Relaxed structures from a DFT study of Sn(NMe2)4 adsorbed on Si(111), with one H on each top Si atom

They can include metastable forms and reference structures, such as a clean host or a free molecule. Learned potentials proposed many of the starting structures, and made any amorphous part.

A slab (C8H42N4Si54Sn), relaxed in r2SCAN+rVV10 with the first 27 atoms held:
109
Lattice="11.531 0 0 -5.7655 9.9862 0 0 0 34" pbc="T T F"
H 1.922 1.11 5
H 5.766 1.11 5
H 9.609 1.11 5
H 0 4.438 5
H 3.844 4.438 5
H 7.687 4.438 5
H -1.922 7.767 5
H 1.922 7.767 5
H 5.766 7.767 5
Si 1.922 1.11 6.496
Si 5.766 1.11 6.496
Si 9.609 1.11 6.496
Si 0 4.438 6.496
Si 3.844 4.438 6.496
Si 7.687 4.438 6.496
Si -1.922 7.767 6.496
Si 1.922 7.767 6.496
Si 5.766 7.767 6.496
Si 0 0 7.28
Si 3.844 0 7.28
Si 7.687 0 7.28
Si -1.922 3.329 7.28
Si 1.922 3.329 7.28
Si 5.766 3.329 7.28
Si -3.844 6.657 7.28
Si 0 6.657 7.28
Si 3.844 6.657 7.28
Si 0 -0.001 9.627
Si 3.843 0.004 9.625
Si -1.921 3.328 9.627
Si 1.924 3.33 9.633
Si 5.764 3.328 9.633
Si 0.002 6.656 9.628
Si 3.844 6.655 9.633
Si 7.684 6.652 9.627
Si 1.925 9.985 9.628
Si 0.001 2.219 10.413
Si 3.844 2.218 10.429
Si 7.689 2.218 10.412
Si -1.92 5.548 10.409
Si 1.922 5.548 10.428
Si 5.764 5.545 10.43
Si -3.841 8.872 10.399
Si -0.002 8.877 10.402
Si 3.847 8.875 10.419
Si -3.839 8.869 12.741
Si -0.002 8.879 12.747
Si 0.001 2.217 12.762
Si 3.843 2.214 12.789
Si 7.692 2.217 12.762
Si -1.919 5.549 12.758
Si 5.765 5.546 12.789
Si 1.92 5.553 12.786
Si 3.849 8.876 12.772
Si 1.914 1.091 13.519
Si 5.776 1.103 13.528
Si 9.612 1.11 13.531
Si -0.005 4.434 13.53
Si 3.838 4.436 13.549
Si 7.698 4.434 13.525
Si -1.918 7.769 13.519
Si 1.916 7.782 13.524
Si 5.779 7.773 13.53
H 1.879 1.041 15.009
H 5.812 1.074 15.022
H 9.613 1.115 15.027
H -0.03 4.427 15.025
H 3.824 4.429 15.047
H 7.733 4.428 15.018
H -1.92 7.775 15.015
H 1.883 7.837 15.014
H 5.823 7.808 15.024
H 3.827 2.244 16.032
H 3.934 6.596 16.028
H 1.522 5.736 16.4
H 1.376 2.892 16.659
H 5.83 4.794 16.65
H 3.625 0.812 17.048
C 3.891 1.879 17.072
C 3.895 6.909 17.087
H 3.553 7.955 17.09
H 6.766 3.404 17.222
H 4.933 1.954 17.389
C 1.643 6.126 17.425
H 1.267 7.159 17.42
C 6.437 4.425 17.482
H 7.34 5.051 17.531
H 4.91 6.886 17.488
H 1.332 1.409 17.625
C 1.625 2.468 17.647
N 3.013 6.099 17.893
N 3.028 2.585 17.992
H 0.999 5.543 18.089
H 1.007 2.968 18.397
Sn 3.681 4.373 18.736
N 5.705 4.492 18.728
H 6.723 2.883 19.699
C 6.444 3.939 19.845
H 7.373 4.503 20.003
N 2.828 4.395 20.559
H 2.776 2.308 20.715
H 2.878 6.483 20.698
H 5.856 4.008 20.763
C 2.832 5.608 21.349
C 2.76 3.19 21.358
H 1.826 3.17 21.936
H 1.91 5.677 21.942
H 3.589 3.108 22.08
H 3.677 5.655 22.055

A slab (C8H42N4Si54Sn), relaxed in r2SCAN+rVV10 with the first 27 atoms held:
109
Lattice="11.531 0 0 -5.7655 9.9862 0 0 0 34" pbc="T T F"
H 1.922 1.11 5
H 5.766 1.11 5
H 9.609 1.11 5
H 0 4.438 5
H 3.844 4.438 5
H 7.687 4.438 5
H -1.922 7.767 5
H 1.922 7.767 5
H 5.766 7.767 5
Si 1.922 1.11 6.496
Si 5.766 1.11 6.496
Si 9.609 1.11 6.496
Si 0 4.438 6.496
Si 3.844 4.438 6.496
Si 7.687 4.438 6.496
Si -1.922 7.767 6.496
Si 1.922 7.767 6.496
Si 5.766 7.767 6.496
Si 0 0 7.28
Si 3.844 0 7.28
Si 7.687 0 7.28
Si -1.922 3.329 7.28
Si 1.922 3.329 7.28
Si 5.766 3.329 7.28
Si -3.844 6.657 7.28
Si 0 6.657 7.28
Si 3.844 6.657 7.28
Si 3.844 -0.001 9.63
Si 7.688 -0.001 9.63
Si -1.923 3.329 9.627
Si 1.923 3.33 9.627
Si 5.765 3.329 9.63
Si -3.844 6.657 9.63
Si 0.001 6.657 9.63
Si 3.844 6.657 9.63
Si 5.765 9.983 9.627
Si 0.001 2.217 10.403
Si 3.843 2.219 10.415
Si 7.688 2.219 10.415
Si -1.922 5.547 10.415
Si 1.923 5.548 10.419
Si 5.766 5.547 10.42
Si -3.844 8.876 10.416
Si 0.002 8.876 10.417
Si 3.844 8.875 10.419
Si 0.001 2.217 12.748
Si 3.843 2.219 12.767
Si 7.688 2.219 12.767
Si -1.922 5.547 12.766
Si 1.922 5.547 12.772
Si 5.766 5.547 12.774
Si -3.844 8.875 12.768
Si 0.001 8.876 12.769
Si 3.844 8.875 12.772
Si 1.919 1.11 13.523
Si 5.765 1.11 13.523
Si 9.615 1.112 13.521
Si 0 4.429 13.519
Si 3.843 4.436 13.535
Si 7.69 4.437 13.533
Si -1.92 7.766 13.525
Si 1.921 7.766 13.535
Si 5.767 7.767 13.535
H 1.902 1.118 15.019
H 5.76 1.116 15.015
H 9.639 1.129 15.014
H -0.004 4.397 15.012
H 3.842 4.432 15.032
H 7.694 4.435 15.029
H -1.921 7.769 15.017
H 1.923 7.766 15.03
H 5.769 7.77 15.032
H 7.195 0.233 16.53
H -0.48 6.848 16.551
H 3.873 1.291 16.664
H -3.113 9.115 16.698
H 1.064 6.004 16.765
H 2.984 9.415 16.81
C 8.043 0.173 17.217
H 8.556 1.145 17.2
H -0.451 5.211 17.225
C 0.072 6.179 17.215
N -1.225 9.488 17.538
C 4.405 0.951 17.563
H 5.385 1.433 17.574
H -2.43 7.76 17.61
C -2.531 8.848 17.591
H 3.835 1.318 18.434
H -3.127 9.15 18.468
N 0.145 6.72 18.555
N 1.836 9.847 18.559
Sn 0.163 8.731 18.837
H 1.988 5.761 19.047
H 3.651 8.874 19.125
C 0.965 5.905 19.43
H 0.519 4.907 19.544
C 2.95 9.652 19.468
H 9.289 0.598 19.568
H 1.035 6.355 20.423
H 2.592 9.371 20.46
N -0.154 8.899 20.836
H 6.43 0.845 20.921
H -1.258 7.115 20.936
C 5.704 0.224 21.449
H 4.741 0.76 21.457
C -1.167 8.07 21.458
H -2.162 8.546 21.469
H 6.033 0.134 22.493
H -0.898 7.859 22.503

A slab (C8H42N4Si54Sn), relaxed in r2SCAN+rVV10 with the first 27 atoms held:
109
Lattice="11.531 0 0 -5.7655 9.9862 0 0 0 34" pbc="T T F"
H 1.922 1.11 5
H 5.766 1.11 5
H 9.609 1.11 5
H 0 4.438 5
H 3.844 4.438 5
H 7.687 4.438 5
H -1.922 7.767 5
H 1.922 7.767 5
H 5.766 7.767 5
Si 1.922 1.11 6.496
Si 5.766 1.11 6.496
Si 9.609 1.11 6.496
Si 0 4.438 6.496
Si 3.844 4.438 6.496
Si 7.687 4.438 6.496
Si -1.922 7.767 6.496
Si 1.922 7.767 6.496
Si 5.766 7.767 6.496
Si 0 0 7.28
Si 3.844 0 7.28
Si 7.687 0 7.28
Si -1.922 3.329 7.28
Si 1.922 3.329 7.28
Si 5.766 3.329 7.28
Si -3.844 6.657 7.28
Si 0 6.657 7.28
Si 3.844 6.657 7.28
Si -0.001 -0.001 9.63
Si 3.841 0 9.627
Si -1.921 3.328 9.627
Si 1.922 3.331 9.629
Si 5.763 3.333 9.629
Si 0.002 6.656 9.628
Si 3.846 6.657 9.633
Si 7.685 6.656 9.631
Si 1.923 9.984 9.627
Si 0.002 2.22 10.414
Si 3.843 2.218 10.413
Si 7.684 2.218 10.404
Si -1.92 5.546 10.41
Si 1.925 5.549 10.422
Si 5.767 5.548 10.434
Si -3.844 8.876 10.418
Si -0.001 8.877 10.406
Si 3.844 8.876 10.422
Si 7.683 2.218 12.749
Si 0.002 2.22 12.764
Si 3.841 2.216 12.764
Si -1.917 5.545 12.758
Si 1.925 5.55 12.777
Si 5.768 5.551 12.795
Si -3.846 8.874 12.77
Si -0.002 8.879 12.753
Si 3.845 8.876 12.777
Si 1.921 1.107 13.53
Si 5.766 1.109 13.522
Si 9.605 1.117 13.513
Si 0.001 4.437 13.53
Si 3.843 4.429 13.538
Si 7.699 4.429 13.524
Si -1.918 7.764 13.516
Si 1.914 7.775 13.528
Si 5.767 7.775 13.555
H 1.92 1.108 15.027
H 5.772 1.106 15.019
H 9.585 1.148 15.005
H -0.007 4.435 15.027
H 3.828 4.395 15.033
H 7.738 4.396 15.018
H -1.897 7.755 15.01
H 1.878 7.794 15.023
H 5.778 7.813 15.053
H 6.029 5.626 16.132
H 3.778 6.724 16.136
H -3.699 8.171 16.754
H 4.573 9.642 16.764
C 6.095 5.858 17.204
C 3.928 6.887 17.213
H -0.452 1.188 17.259
H -2.977 9.698 17.296
H 9.333 0.946 17.439
H -2.065 8.186 17.433
C 10.307 0.443 17.52
H 7.15 5.991 17.452
N 5.338 7.056 17.497
H 3.362 7.776 17.498
C -3.069 8.622 17.524
H 5.724 4.971 17.745
H 3.488 6.02 17.732
N -3.609 8.365 18.844
N 4.71 9.873 18.848
Sn 5.906 8.243 19.046
H 3.006 0.129 19.727
H -0.212 1.663 19.683
C 10.532 0.914 19.87
H 9.576 1.453 19.916
H -1.827 8.623 19.924
C -2.847 9.027 19.886
H 10.715 0.473 20.851
H -3.308 8.867 20.863
H 7.445 6.591 21.029
N 5.64 7.668 20.978
H 3.679 8.418 21.056
H 6.006 5.581 21.262
H 3.779 6.662 21.28
C 6.448 6.569 21.473
C 4.283 7.619 21.489
H 6.562 6.645 22.563
H 4.286 7.751 22.58

The free adsorbate (C8H24N4Sn), relaxed in r2SCAN+rVV10:
37
C8H24N4Sn
Sn 0.002 -0.001 -0.007
C 0.073 2.462 -1.731
N 0.904 1.529 -0.995
C 2.167 1.276 -1.661
H -0.109 2.145 -2.771
H 0.556 3.448 -1.773
H -0.895 2.584 -1.243
H 2.743 0.522 -1.122
H 2.767 2.195 -1.699
H 2.041 0.927 -2.699
C 1.246 -2.081 1.77
N 1.52 -0.859 1.039
C 2.438 0.007 1.754
H 0.513 -2.692 1.24
H 0.863 -1.896 2.787
H 2.166 -2.673 1.875
H 3.417 -0.48 1.855
H 2.584 0.945 1.215
H 2.091 0.251 2.772
C -2.074 -1.331 -1.729
N -0.851 -1.563 -0.986
C 0.013 -2.527 -1.641
H -2.678 -2.248 -1.762
H -2.673 -0.554 -1.251
H -1.891 -1.025 -2.771
H -0.475 -3.511 -1.676
H 0.951 -2.639 -1.094
H 0.257 -2.248 -2.679
C -1.337 2.143 1.619
N -1.57 0.893 0.921
C -2.526 0.052 1.616
H -0.566 2.728 1.115
H -1.023 1.998 2.665
H -2.257 2.743 1.639
H -2.632 -0.91 1.111
H -3.512 0.534 1.635
H -2.241 -0.145 2.663
